Relaxed structures from a DFT study of gaseous PtH2; name: platinum dihydride

They can include metastable forms and fragments. An ion may have rearranged or come apart. Learned potentials proposed many of the starting structures.

The neutral form of PtH2 (2 H and 1 Pt atoms, singlet), relaxed in ωB97X-D3(BJ):
3
pbc="F F F"
Pt -0.066 0.571 -0.476
H -0.506 0.23 0.93
H 0.572 -0.8 -0.454

The cation of PtH2 (2 H and 1 Pt atoms, charge +1, doublet), relaxed in ωB97X-D3(BJ):
3
pbc="F F F"
Pt -0.059 0.599 -0.48
H -0.5 0.183 0.908
H 0.559 -0.783 -0.428

The anion of PtH2 (2 H and 1 Pt atoms, charge -1, doublet), relaxed in ωB97X-D3(BJ):
3
pbc="F F F"
Pt -0.051 0.318 -0.28
H -0.855 0.553 1.108
H 0.906 -0.87 -0.828
